Relaxed structures: amorphous SiO2/HfO2 with an oxide layer of 75% Dy and 25% Mo

Each slab has the added oxide between SiO2 below and HfO2 above. Learned potentials melted, quenched and relaxed it. DFT then relaxed only its middle, for up to 12 steps.

A slab (Dy6Hf24Mo2O111Si24), relaxed in r2SCAN:
167
Lattice="10.5 0 0 0 10.5 0 0 0 30" pbc="T T F"
O 3.533 9.895 5.415
O 1.272 0.677 5.503
O 3.287 2.171 5.47
O 3.229 7.18 5.764
O 9.991 2.781 5.857
Si 2.821 0.724 6.018
O 2.45 4.68 5.981
O 9.232 0.253 6.207
O 5.011 3.895 6.158
Si 0.002 1.269 6.264
O 7.404 2.807 6.314
Si 3.462 3.5 6.377
Si 3.416 8.642 6.445
Si 2.376 6.126 6.675
Si 8.826 3.444 6.785
O 0.836 6.633 6.837
O 8.62 5.064 6.884
Si 6.089 3.212 7.162
O 1.993 8.897 7.241
O 7.237 9.408 7.332
O 4.726 8.61 7.378
Si 8.752 9.887 7.506
O 3.221 0.674 7.624
O 6.768 6.92 7.578
O 9.786 8.64 7.679
O 0.48 1.343 7.824
Si 0.744 7.982 7.768
O 5.498 1.942 7.984
O 3.233 3.182 7.976
Si 7.53 5.58 8
Si 6.188 8.374 7.996
O 6.457 4.384 8.213
O 3.021 6.167 8.19
O 9.069 2.975 8.327
Si 3.953 1.817 8.525
O 8.807 0.345 8.825
Si 9.789 1.639 8.884
O 1.127 7.564 9.3
O 8.13 5.813 9.507
Si 2.465 6.676 9.627
O 6.05 8.627 9.582
O 3.884 1.459 10.08
O 3.66 7.668 10.184
O 10.325 1.974 10.349
O 2.244 5.523 10.68
Si 5.181 7.828 10.669
Si 7.467 5.736 10.97
O 6.008 6.479 11.026
O 7.149 4.245 11.538
O 7.771 9.082 11.619
Dy 3.472 0.345 11.815
O 10.403 8.522 11.763
Si 0.234 1.902 11.923
O 8.575 6.363 12.01
O 1.538 0.991 12.088
O 4.99 8.693 12.058
Mo 8.926 8.216 12.488
O 0.477 3.415 12.55
Dy 2.623 4.943 12.631
O 9.421 1.239 12.664
Si 6.72 3.822 13.042
O 7.056 2.26 13.289
O 5.078 3.934 13.272
O 3.777 6.691 13.413
O 4.169 1.445 13.466
Si 4.904 7.848 13.506
O 1.194 5.961 13.746
Dy 9.972 4.809 13.861
O 6.322 7.239 13.984
O 8.976 9.569 13.991
Mo 8.195 0.99 14.104
O 7.579 4.715 14.093
Si 4.367 2.785 14.258
O 9.112 7.228 14.476
O 4.341 8.935 14.541
O 2.924 3.518 14.647
O 0.833 8.882 14.77
O 6.875 0.16 15.004
Si 9.818 8.649 15.14
Dy 2.333 7.483 15.15
O 9.048 1.842 15.264
Hf 7.347 6.341 15.457
O 5.203 2.699 15.616
O 0.631 4.134 15.82
Si 2.202 3.645 16.15
O 9.014 5.443 16.447
Dy 5.338 9.591 16.365
O 0.871 6.731 16.558
O 9.268 8.985 16.577
O 6.465 4.875 16.721
O 6.848 7.902 16.719
Si 0.098 5.39 16.847
O 2.242 2.22 16.914
Si 5.994 3.301 16.899
O 3.37 8.609 16.867
O 2.842 4.854 16.992
O 7.174 2.246 17.187
O 5.04 3.189 18.184
Hf 8.181 8.718 18.235
O 4.129 0.093 18.441
O 0.418 4.84 18.357
O 9.293 7.074 18.607
O 9.221 0.061 18.673
Dy 7.891 5.367 18.656
O 4.036 6.81 18.727
O 6.697 10.176 18.705
Hf 2.614 1.58 18.765
Hf 3.001 8.673 18.755
Hf 7.899 1.608 18.913
O 8.814 3.398 18.901
Hf 2.488 5.412 18.996
O 1.593 7.372 19.339
O 1.677 10.16 19.272
O 2.913 3.476 19.379
O 6.91 7.524 19.432
O 0.898 1.943 19.76
O 6.235 4.968 19.991
Hf 5.28 0.111 20.136
Hf 10.442 0.109 20.229
O 6.365 1.858 20.207
Hf 4.875 3.468 20.154
Hf 10.364 3.634 20.195
Hf 5.317 6.779 20.242
Hf 10.396 6.868 20.263
O 4.252 8.774 20.533
O 3.857 1.544 20.626
O 1.146 5.181 20.623
O 3.86 5.271 20.744
O 9.072 5.299 20.698
O 9.531 8.757 20.679
O 9.135 1.671 20.76
O 5.11 3.476 22.344
O 5.111 6.978 22.34
O 5.109 10.479 22.343
O 10.363 3.471 22.36
O 10.362 6.973 22.361
O 10.361 10.469 22.358
O 2.585 3.476 22.542
O 7.836 3.479 22.549
O 2.582 6.976 22.537
O 7.839 6.981 22.549
O 2.582 10.473 22.539
O 7.835 10.482 22.55
Hf 3.702 1.726 22.825
Hf 8.953 1.729 22.844
Hf 3.701 5.228 22.824
Hf 8.954 5.229 22.845
Hf 3.701 8.726 22.822
Hf 8.953 8.732 22.843
Hf 1.122 3.473 23.939
Hf 6.363 3.48 23.932
Hf 1.121 6.974 23.939
Hf 6.363 6.981 23.929
Hf 1.12 10.472 23.938
Hf 6.361 10.481 23.932
O 5.072 1.733 24.3
O 10.33 1.723 24.313
O 5.07 5.233 24.299
O 10.325 5.221 24.318
O 5.07 8.73 24.296
O 10.326 8.729 24.316
O 2.272 1.722 24.357
O 7.513 1.732 24.367
O 2.268 5.227 24.357
O 7.51 5.231 24.362
O 2.27 8.721 24.357
O 7.51 8.732 24.363

A slab (Dy6Hf24Mo2O111Si24), relaxed in r2SCAN:
167
Lattice="10.5 0 0 0 10.5 0 0 0 30" pbc="T T F"
O 6.418 1.572 5.489
O 6.151 4.342 5.515
O 4.098 6.416 5.49
O 1.29 6.825 5.534
O 9.166 7.465 5.634
O 8.534 3.008 5.662
O 7.341 9.453 5.796
O 0.769 2.7 6.061
Si 6.956 3.012 6.058
O 10.021 4.987 6.124
Si 5.498 5.743 6.122
O 6.619 6.899 6.066
O 4.811 10.078 6.054
Si 6.309 0.128 6.248
Si 2.75 7.057 6.229
Si 10.364 6.546 6.264
Si 7.791 7.989 6.349
O 2.642 0.963 6.519
Si 9.867 3.431 6.469
O 2.774 8.665 6.46
Si 3.431 10.082 6.883
Si 2.055 2.389 7.017
O 3.116 3.634 7.038
O 5.06 5.32 7.629
O 2.64 6.227 7.623
O 6.863 2.955 7.692
O 6.517 0.387 7.833
O 10.346 6.828 7.875
O 9.66 3.035 8.044
Si 3.524 4.917 7.982
O 8.091 8.083 7.957
O 3.594 10.123 8.489
O 1.585 2.335 8.575
Si 6.589 1.735 8.719
Si 9.029 7.041 8.796
O 8.13 5.674 8.97
Si 0.161 2.764 9.259
O 3.393 4.965 9.597
O 7.839 1.76 9.736
O 5.366 1.825 9.781
O 3.813 7.722 9.918
O 10.318 1.364 10
Si 3.558 9.361 9.962
O 10.287 4.131 10.152
Si 9.061 5.241 10.29
O 9.614 6.844 10.341
Si 4.029 6.191 10.482
O 5.557 5.734 10.721
O 2.155 9.745 10.714
Si 8.918 1.289 10.796
O 4.776 10.006 10.826
Si 5.072 1.06 11.216
O 8.032 4.889 11.469
O 8.469 10.363 11.471
O 3.284 6.119 11.943
O 9.166 2.324 12.044
Si 6.57 5.436 11.961
O 3.993 1.85 12.053
Si 1.519 9.911 12.214
O 6.369 1.019 12.338
O 0.348 8.762 12.36
O 6.752 6.948 12.539
O 0.703 0.778 12.589
Si 7.638 0.109 12.878
O 6.031 4.46 13.096
O 0.865 6.29 13.083
Si 9.996 1.626 13.272
O 2.645 9.692 13.328
Si 0.071 7.684 13.504
Mo 2.594 5.796 13.623
O 7.16 9.274 13.697
Dy 4.966 2.731 13.77
O 3.021 4.092 13.813
O 9.012 7.341 13.777
Si 7.415 7.654 13.788
O 8.761 0.727 13.903
O 0.119 2.612 14.371
O 3.52 6.975 14.532
O 0.694 8.133 14.94
O 5.821 1.187 15.122
O 6.697 7.257 15.198
Dy 2.639 9.109 15.318
O 1.595 5.431 15.36
Hf 1.07 3.592 15.777
O 5.101 3.658 15.905
O 1.358 0.301 16.534
Dy 6.222 5.392 16.452
Dy 6.966 9.119 16.546
Hf 6.237 2.168 16.726
Dy 0.415 6.707 16.716
O 7.945 0.575 16.784
O 7.515 3.682 16.783
O 10.222 4.445 16.786
O 3.989 0.222 16.926
O 8.683 7.875 16.984
O 2.462 2.774 17.061
O 2.334 7.848 17.09
Mo 2.551 0.814 17.71
O 5.155 8.486 18.117
O 4.74 5.576 18.345
Hf 8.973 0.515 18.428
O 5.043 2.529 18.43
O 2.18 5.545 18.405
O 7.359 5.953 18.395
O 10.274 2.134 18.498
Dy 8.789 4.048 18.517
Hf 3.436 7.257 18.585
O 10.029 6.065 18.726
O 10.123 9.24 18.666
Hf 3.35 3.847 18.803
O 7.511 9.498 18.879
Hf 8.621 7.6 18.973
O 2.285 10.005 18.993
O 7.618 1.814 19.106
O 2.518 1.926 19.328
Hf 6.073 5.732 20.022
O 1.955 7.515 20.001
Hf 5.835 9.073 19.971
Hf 0.736 2.388 20.245
Hf 6.038 2.369 20.18
O 7.136 4.096 20.203
Hf 0.892 5.77 20.161
Hf 0.816 9.197 20.224
O 1.953 4.053 20.307
O 7.08 7.488 20.382
O 5.249 0.46 20.519
O 4.613 4.014 20.512
O 9.995 4.017 20.531
O 4.556 7.47 20.463
O 10.312 0.526 20.588
O 9.987 7.597 20.635
O 2.947 2.272 22.174
O 8.197 2.271 22.177
O 2.947 5.774 22.175
O 8.197 5.772 22.177
O 2.948 9.271 22.174
O 8.197 9.27 22.176
O 0.224 2.269 22.377
O 5.476 2.271 22.372
O 0.225 5.768 22.375
O 5.476 5.77 22.372
O 0.225 9.269 22.374
O 5.475 9.271 22.371
Hf 4.364 0.522 22.659
Hf 9.614 0.517 22.662
Hf 4.364 4.021 22.658
Hf 9.613 4.018 22.663
Hf 4.363 7.521 22.657
Hf 9.613 7.518 22.662
Hf 1.7 2.268 23.762
Hf 6.949 2.269 23.762
Hf 1.7 5.768 23.762
Hf 6.95 5.77 23.762
Hf 1.702 9.267 23.761
Hf 6.949 9.27 23.761
O 2.997 0.52 24.131
O 8.246 0.519 24.134
O 2.996 4.02 24.13
O 8.245 4.021 24.136
O 2.997 7.521 24.133
O 8.246 7.521 24.136
O 0.555 0.517 24.187
O 5.804 0.521 24.184
O 0.555 4.018 24.19
O 5.804 4.021 24.185
O 0.557 7.518 24.187
O 5.805 7.521 24.183

A slab (Dy6Hf24Mo2O111Si24), relaxed in r2SCAN:
167
Lattice="10.5 0 0 0 10.5 0 0 0 30" pbc="T T F"
O 2.559 4.74 5.393
O 4.433 6.752 5.407
O 5.259 4.156 5.463
O 10.474 4.151 5.73
Si 4.066 5.213 5.841
O 2.59 8.597 5.84
O 5.955 1.586 5.948
O 5.133 9.379 5.903
O 7.864 3.404 6.141
O 10.284 9.016 6.118
Si 4.122 8.143 6.246
Si 6.244 3.152 6.327
Si 1.242 4.993 6.345
O 0.971 6.608 6.376
O 7.634 10.082 6.404
Si 1.165 8.214 6.547
Si 6.064 0.06 6.561
Si 9.262 3.897 6.805
Si 8.955 9.348 7.043
O 3.843 5.244 7.44
O 9.126 5.378 7.447
O 8.441 7.936 7.617
O 4.256 7.725 7.844
O 5.896 3.523 7.873
O 1.379 4.453 7.896
O 9.848 2.943 8.02
O 5.434 0.229 8.061
O 1.408 8.662 8.08
O 6.817 6.023 8.221
Si 8.358 6.497 8.297
O 9.446 10.3 8.257
Si 3.867 6.323 8.634
Si 6.134 4.733 8.934
Si 0.545 3.571 8.994
O 2.542 6.678 9.445
O 7.299 9.213 9.429
O 1.627 2.523 9.54
Si 6.221 10.467 9.47
O 4.896 5.619 9.613
Si 1.716 8.058 9.567
O 7.476 1.036 9.719
Si 8.576 10.269 9.669
O 8.762 6.432 9.836
O 4.466 2.051 10.086
O 0.087 4.57 10.196
O 6.375 3.945 10.372
O 2.467 9.226 10.389
Si 2.897 2.406 10.536
O 0.488 7.396 10.522
Si 10.042 5.996 10.711
O 5.256 10.065 10.696
O 9.44 9.905 10.948
Si 5.041 3.271 11.088
O 3.433 3.813 11.2
O 2.386 1.214 11.491
Si 2.546 10.147 11.737
O 9.571 6.073 12.237
Si 5.568 9.969 12.295
Dy 10.022 8.462 12.424
O 5.413 2.892 12.583
O 6.787 0.389 12.728
O 1.407 9.558 12.702
O 3.895 9.993 12.721
O 5.892 8.519 12.981
O 8.317 7.921 13.711
Dy 7.928 5.606 13.803
O 10.261 1.787 14.039
O 7.548 3.471 13.952
Si 5.942 3.107 14.123
O 0.814 7.457 14.178
Si 6.894 8.439 14.282
Dy 2.691 8.855 14.426
Dy 8.077 1.093 14.452
O 3.631 6.924 14.48
O 2.294 2.822 14.8
O 5.972 1.714 14.933
O 5.168 4.288 14.862
O 6.312 7.081 15.075
O 7.033 9.706 15.23
Mo 1.046 1.672 15.27
O 1.958 0.15 15.432
O 9.335 5.625 15.375
Mo 0.413 6.426 15.583
Si 4.698 7.243 15.626
O 9.668 10.493 15.84
O 1.578 5.204 15.895
O 4.47 8.877 15.874
Dy 3.556 4.055 16.267
Dy 5.5 0.31 16.588
O 0.565 2.325 16.854
O 0.461 7.549 16.935
O 4.186 2.087 17.005
O 4.345 6.406 16.955
O 7.701 1.056 17.116
Si 8.97 10.486 17.267
O 8.688 9.098 18.12
O 9.752 0.72 18.556
O 2.462 3.466 18.583
O 5.872 8.659 18.589
O 9.316 3.322 18.741
O 5.927 3.39 18.701
O 2.392 6.087 18.746
O 2.476 8.584 18.693
O 5.754 0.827 18.784
O 9.389 6.382 18.82
O 2.368 0.918 18.859
O 6.055 6.175 18.854
Hf 4.191 7.351 18.921
Hf 4.099 2.167 19.036
Hf 0.721 2.254 18.956
Hf 7.563 2.281 18.998
Hf 0.822 7.326 18.998
Hf 7.597 7.477 19.089
Hf 9.379 4.811 20.231
O 0.487 8.895 20.23
Hf 2.403 9.99 20.227
Hf 2.431 4.758 20.262
Hf 5.917 4.77 20.276
Hf 5.828 9.962 20.262
Hf 9.375 10.099 20.284
O 0.667 3.685 20.416
O 4.155 3.644 20.503
O 7.643 3.678 20.545
O 4.162 8.847 20.468
O 7.673 8.879 20.533
O 7.718 0.959 20.575
O 4.155 6.18 20.647
O 0.553 0.944 20.708
O 4.136 0.862 20.731
O 0.688 6.179 20.708
O 7.695 6.195 20.745
O 2.399 5.03 22.371
O 5.9 5.03 22.372
O 9.401 5.03 22.37
O 2.401 10.279 22.373
O 5.899 10.279 22.373
O 9.402 10.279 22.373
O 2.4 2.304 22.565
O 5.9 2.305 22.567
O 9.398 2.305 22.565
O 2.399 7.556 22.563
O 5.9 7.556 22.566
O 9.399 7.556 22.565
Hf 0.648 1.19 22.855
Hf 4.149 1.19 22.856
Hf 7.649 1.19 22.856
Hf 0.649 6.44 22.853
Hf 4.149 6.441 22.854
Hf 7.649 6.441 22.854
Hf 2.4 3.776 23.954
Hf 5.9 3.777 23.954
Hf 9.4 3.777 23.954
Hf 2.4 9.026 23.955
Hf 5.901 9.026 23.956
Hf 9.401 9.026 23.956
O 0.649 5.071 24.328
O 4.149 5.07 24.328
O 7.652 5.07 24.327
O 0.65 10.321 24.33
O 4.15 10.32 24.331
O 7.649 10.319 24.33
O 0.649 2.629 24.377
O 4.15 2.629 24.38
O 7.649 2.628 24.383
O 0.65 7.878 24.379
O 4.149 7.878 24.38
O 7.65 7.878 24.381

A slab (Dy6Hf24Mo2O111Si24), relaxed in r2SCAN:
167
Lattice="10.5 0 0 0 10.5 0 0 0 30" pbc="T T F"
O 8.712 0.802 5.416
O 0.924 1.578 5.531
O 3.571 0.845 5.583
O 3.072 6.178 5.572
O 9.361 3.34 5.658
O 2.744 3.464 5.672
O 6.132 10.405 5.814
O 8.337 8.736 5.858
Si 9.87 1.815 5.996
O 0.664 5.128 5.979
O 4.128 8.732 6.042
Si 2.43 1.911 6.1
O 8.807 6.131 6.068
Si 2.249 4.91 6.22
Si 7.721 10.218 6.16
Si 4.583 10.281 6.341
Si 9.651 4.77 6.402
Si 3.612 7.319 6.628
Si 8.448 7.494 6.898
O 4.711 6.505 7.506
O 9.931 1.533 7.599
O 7.008 7.413 7.592
O 2.352 7.602 7.638
O 2.51 1.845 7.727
O 2.392 4.998 7.845
O 7.852 10.403 7.772
O 4.439 0.126 7.944
O 9.295 4.494 7.974
O 9.434 7.773 8.176
O 7.606 2.42 8.268
O 6.715 4.896 8.356
Si 6.062 6.389 8.367
Si 8.604 1.15 8.453
Si 3.667 1.329 8.746
Si 7.96 3.932 8.727
Si 2.115 6.365 8.677
O 4.771 2.489 9.122
O 0.667 6.329 9.334
Si 10.267 7.687 9.571
O 0.82 8.96 9.69
O 2.708 0.574 9.858
O 9.131 0.933 9.935
O 3.124 6.472 9.926
O 5.755 6.938 9.856
O 8.289 3.913 10.321
Si 1.715 9.992 10.603
Si 4.766 3.161 10.667
Si 4.516 6.322 10.699
O 4.91 4.754 10.757
O 9.484 7.286 10.903
O 0.567 2.737 10.999
Si 10.035 1.464 11.175
O 6.159 2.6 11.375
O 3.328 2.84 11.357
O 0.551 0.245 11.498
O 2.778 9.193 11.513
Si 7.671 3.149 11.644
Si 1.835 3.067 12.018
O 8.801 2.057 12.117
Dy 9.948 5.623 12.149
O 4.345 7.056 12.125
O 1.569 4.585 12.517
O 7.715 4.413 12.675
Si 3.338 8.255 12.699
O 2.025 7.323 13.104
O 1.719 2.013 13.246
O 5.006 4.554 13.785
O 10.169 6.723 13.87
O 3.968 8.958 13.951
Dy 2.936 5.37 14.33
Si 0.926 7.574 14.339
Mo 6.706 4.785 14.359
O 0.734 9.137 14.638
O 6.825 6.416 14.721
Si 2.24 1.96 14.789
O 3.784 1.545 14.956
O 8.802 4.383 14.98
O 2.308 3.511 15.318
O 7.014 10.365 15.267
O 1.808 6.877 15.519
Dy 4.985 10.232 15.478
O 1.317 0.948 15.681
O 6.477 3.812 15.832
Si 0.837 9.924 16.065
Dy 4.379 3.279 16.39
O 4.037 5.681 16.357
Mo 9.064 4.334 16.749
Dy 7.926 0.632 16.903
O 9.939 9.911 16.855
O 5.532 1.587 17.083
O 9.315 2.446 17.078
O 0.099 5.102 17.076
Hf 3.136 7.378 17.103
O 4.648 8.758 17.056
O 1.758 9.123 17.162
O 7.852 5.428 17.339
O 1.901 6.652 18.549
O 4.104 3.547 18.608
Dy 5.862 5.564 18.575
O 6.904 7.541 18.694
O 6.71 0.112 18.763
O 6.678 3.498 18.831
O 9.227 0.352 18.931
O 4.279 7.19 18.902
Hf 0.116 9.256 18.919
O 4.154 0.16 18.995
Hf 10.345 2.144 19.002
O 9.309 3.999 18.981
O 9.781 7.373 18.952
Hf 5.425 1.877 19.102
Hf 5.468 8.934 19.091
O 1.243 0.695 19.346
O 1.323 3.521 19.254
Hf 0.293 5.511 19.281
O 1.707 8.825 20.152
Hf 3.002 3.876 20.35
Hf 8.153 7.321 20.323
Hf 2.842 0.063 20.411
Hf 7.896 3.771 20.438
O 7.008 5.582 20.427
Hf 2.895 7.123 20.394
Hf 7.937 0.179 20.49
O 6.806 1.893 20.709
O 6.868 8.979 20.735
O 3.888 2.015 20.791
O 9.457 2.11 20.817
O 4.225 5.431 20.796
O 1.675 5.519 20.774
O 9.474 9.12 20.797
O 9.484 5.61 20.891
O 4.164 8.916 20.858
O 3.023 0.264 22.524
O 8.276 0.258 22.523
O 3.024 3.751 22.515
O 8.278 3.769 22.515
O 3.029 7.24 22.521
O 8.281 7.269 22.513
O 0.302 0.26 22.729
O 5.548 0.261 22.718
O 0.301 3.763 22.716
O 5.553 3.76 22.702
O 0.308 7.263 22.713
O 5.554 7.257 22.704
Hf 4.432 2.012 23.005
Hf 9.689 2.013 23.007
Hf 4.433 5.507 22.999
Hf 9.689 5.515 23
Hf 4.44 9.006 23.002
Hf 9.689 9.01 23.012
Hf 1.773 0.258 24.112
Hf 7.02 0.262 24.103
Hf 1.773 3.759 24.104
Hf 7.017 3.765 24.095
Hf 1.772 7.254 24.106
Hf 7.022 7.26 24.095
O 0.622 2.013 24.537
O 3.063 2.011 24.481
O 5.87 2.018 24.528
O 8.309 2.019 24.469
O 0.619 5.513 24.533
O 3.062 5.498 24.475
O 5.868 5.511 24.524
O 8.309 5.519 24.466
O 0.624 9.005 24.542
O 3.064 9.002 24.469
O 5.873 9.008 24.526
O 8.312 9.011 24.478

A slab (Dy6Hf24Mo2O111Si24), relaxed in r2SCAN:
167
Lattice="10.5 0 0 0 10.5 0 0 0 30" pbc="T T F"
O 4.519 5.859 5.333
O 4.384 8.617 5.435
O 6.736 7.377 5.472
O 4.951 3.143 5.668
O 8.844 5.83 5.81
O 5.227 0.574 5.87
Si 5.155 7.275 5.856
O 8.979 3.137 6.009
O 2.621 10.382 6.122
O 0.638 4.596 6.267
Si 4.517 4.554 6.324
Si 4.161 9.939 6.341
Si 8.043 7.101 6.407
O 8.569 0.456 6.516
Si 9.541 4.578 6.526
O 9.036 8.365 6.469
O 1.422 2.11 6.577
Si 5.426 1.963 6.685
Si 8.461 1.982 7.031
O 3.075 4.313 7.018
Si 1.624 3.633 7.131
Si 1.598 0.597 7.158
O 6.899 2.22 7.25
Si 9.264 9.726 7.305
O 5.689 4.797 7.431
O 0.322 10.137 7.35
O 5.017 7.252 7.483
O 7.51 6.721 7.905
O 4.508 1.939 8.039
O 4.37 9.854 7.981
O 9.303 4.631 8.16
Si 6.006 6.187 8.203
O 9.339 2.092 8.412
O 2.257 0.732 8.636
O 1.1 3.578 8.684
Si 3.866 0.668 8.822
O 8.564 9.489 8.773
Si 10.008 3.449 9.045
O 5.838 5.792 9.761
O 4.225 0.74 10.357
Si 8.856 9.889 10.358
O 9.785 3.386 10.601
O 10.413 9.644 10.636
O 8.449 0.939 10.848
O 8.012 8.782 11.206
Dy 6.058 4.584 11.491
Dy 1.067 8.161 11.455
Si 9.019 2.295 11.58
Si 3.978 1.503 11.782
O 4.762 2.901 11.799
O 2.968 8.864 11.764
O 5.528 8.425 11.942
O 2.371 1.695 12.066
O 7.917 3.359 12.184
O 7.312 6.401 12.324
Si 7.058 8.029 12.279
O 10.203 1.855 12.585
O 0.226 6.254 12.569
Si 4.273 9.219 12.623
O 4.525 0.331 12.803
Si 1.211 1.727 13.195
Dy 8.911 5.168 13.456
O 0.525 8.471 13.612
O 7.375 8.654 13.753
Si 0.749 6.861 14.01
O 1.289 0.373 14.093
O 2.353 6.699 14.064
O 4.147 8.636 14.15
O 1.43 2.98 14.183
O 4.924 6.073 14.215
O 6.122 3.687 14.434
O 9.313 10.217 14.565
Si 3.767 7.184 14.727
Si 0.346 9.72 14.714
O 7.026 0.665 14.757
Si 7.843 9.669 14.904
O 9.474 3.641 14.982
Si 6.003 5.255 15.147
O 7.526 5.763 15.141
O 10.211 6.304 15.088
Mo 6.248 2.135 15.458
O 4.661 1.554 15.827
Mo 0.586 3.548 15.828
O 1.944 4.753 15.965
O 0.613 9.068 16.112
O 3.679 7.161 16.325
O 7.624 9.011 16.337
O 5.461 5.05 16.605
O 0.827 2.142 16.792
O 7.031 2.566 16.938
Dy 8.867 6.02 17.014
Hf 3.486 5.202 17.22
O 10.307 4.444 17.412
O 3.905 3.272 17.612
Hf 3.903 1.13 17.816
O 2.591 10.192 17.804
O 5.482 10.238 17.915
Dy 0.442 9.096 18.262
Hf 7.247 9.239 18.361
Dy 3.89 8.422 18.479
O 9.115 7.561 18.559
O 9.005 10.309 18.554
O 4.154 6.109 18.82
O 1.879 7.539 18.812
O 2.178 4.658 18.911
O 6.026 7.79 18.945
O 8.191 5.062 18.954
O 5.446 2.038 19.1
O 2.296 2.085 19.126
O 9.143 2.431 19.052
Hf 7.255 3.278 19.144
Hf 0.509 3.423 19.152
Hf 3.937 3.64 19.742
O 5.857 4.449 19.959
O 3.864 10.31 20.09
O 0.463 10.244 20.231
Hf 9.149 0.815 20.312
O 0.153 4.986 20.323
O 7.238 10.168 20.298
Hf 2.058 6.272 20.385
Hf 9.146 6.439 20.372
Hf 5.445 6.404 20.458
Hf 5.587 0.728 20.62
Hf 2.097 0.769 20.614
O 0.391 2.196 20.929
O 7.339 2.211 20.903
O 3.796 7.6 20.908
O 7.346 7.128 21.011
O 0.294 7.448 20.974
O 3.861 2.152 21.112
O 3.616 5.029 21.066
O 2.069 1.03 22.636
O 5.561 1.028 22.638
O 9.056 1.028 22.638
O 2.065 6.286 22.612
O 5.559 6.281 22.616
O 9.057 6.283 22.613
O 2.065 3.556 22.822
O 5.561 3.554 22.832
O 9.061 3.553 22.827
O 2.068 8.813 22.81
O 5.57 8.811 22.813
O 9.065 8.811 22.811
Hf 0.314 2.442 23.119
Hf 3.812 2.438 23.124
Hf 7.31 2.44 23.125
Hf 0.316 7.696 23.09
Hf 3.817 7.694 23.091
Hf 7.316 7.693 23.094
Hf 2.064 5.034 24.201
Hf 5.561 5.034 24.208
Hf 9.063 5.034 24.203
Hf 2.068 10.272 24.214
Hf 5.568 10.272 24.217
Hf 9.066 10.272 24.216
O 0.315 1.067 24.589
O 3.815 1.066 24.598
O 7.31 1.068 24.599
O 0.315 3.887 24.637
O 3.809 3.884 24.644
O 7.313 3.887 24.642
O 0.312 6.326 24.562
O 3.81 6.326 24.569
O 7.31 6.327 24.57
O 0.317 9.124 24.628
O 3.819 9.122 24.628
O 7.32 9.123 24.633
